Computed properties of CdPb2Br6 (R-3m)

CdPb2Br6 was built from CaPb2Br6 (R-3m; itself a constructed crystal) by replacing Ca by Cd.

Structure relaxed by r2SCAN+rVV10 in our DFT code. Also run on that structure: the hybrid HSE06 (our DFT code) and the hybrid r2SCAN0 (our DFT code). Relaxed separately: rVV10 (our DFT code).

Computing times, on virtual CPUs of a shared AMD EPYC server
Method | k-points | One run
r2SCAN+rVV10 (our DFT code) | 6×6×6 | 72 s on 1 CPU
r2SCAN+rVV10 (VASP) | 6×6×6 | not given
rVV10 (our DFT code) | 6×6×6 | 43 s on 1 CPU
MS0 (VASP) | 6×6×6 | not given
r2SCAN (VASP) | 6×6×6 | not given
r2SCAN0 (our DFT code) | 4×4×4 | 51 s on 4 CPUs
HSE06 (our DFT code) | 4×4×4 | 60 s on 2 CPUs
One run is the wall time to compute the 9-atom cell from scratch, at fixed geometry with those k-points, plus any analysis of its bands, orbitals and charges, which differs between methods. Semilocal runs correct the energies, forces and stresses of HSE06 (our DFT code) for a coarse k-mesh, and a single run's time leaves them out.

Spin-orbit coupling is left out of the properties listed below, though the crystal holds Pb. The formation energy's elemental references include the Br2 molecule. r2SCAN0 is a global hybrid on r2SCAN. r2SCAN0 typically makes a semiconductor's gap 0.7 eV too wide. The HSE06 k-mesh is coarse, which can put its gap about 0.05 eV off.

{"space_group": "R-3m (No. 166, hexagonal axes)", "abc_angstrom": [4.216, 4.216, 57.423], "angles": [90, 90, 120], "sites": [["Cd", "3a", 0, 0, 0], ["Br", "6c", 0, 0, 0.0782], ["Br", "6c", 0, 0, 0.1929], ["Br", "6c", 0, 0, 0.3081], ["Pb", "6c", 0, 0, 0.4426]]}

Cd has 6 Br at 2.83 Å; Pb has 6 Br at 3.02 Å.

Property | Method and value
Band gap (eV) | r2SCAN+rVV10 gives 2.84, HSE06 gives 3.33, rVV10 gives 2.06, r2SCAN0 gives 4.29
Formation energy (eV/atom) | r2SCAN+rVV10 gives −1.216, rVV10 gives −1.144
Volume per atom (Å³) | r2SCAN+rVV10 gives 32.74, rVV10 gives 33.30
Bulk modulus (GPa) | rVV10 gives 20
Harmonic-mean electron mass (m_e) | r2SCAN+rVV10 gives 0.403, HSE06 gives 0.376, rVV10 gives 0.379
Harmonic-mean hole mass (m_e) | r2SCAN+rVV10 gives 1.21, HSE06 gives 1.23, rVV10 gives 0.83
Shear modulus (GPa) | rVV10 gives 8
Highest TO phonon at Γ (cm⁻¹) | rVV10 gives 154

In r2SCAN+rVV10 the gap is direct; the valence edge is mainly Br p; the conduction edge is mainly Pb p and Cd s.

At 0 K, rVV10 finds no imaginary vibration at the zone centre.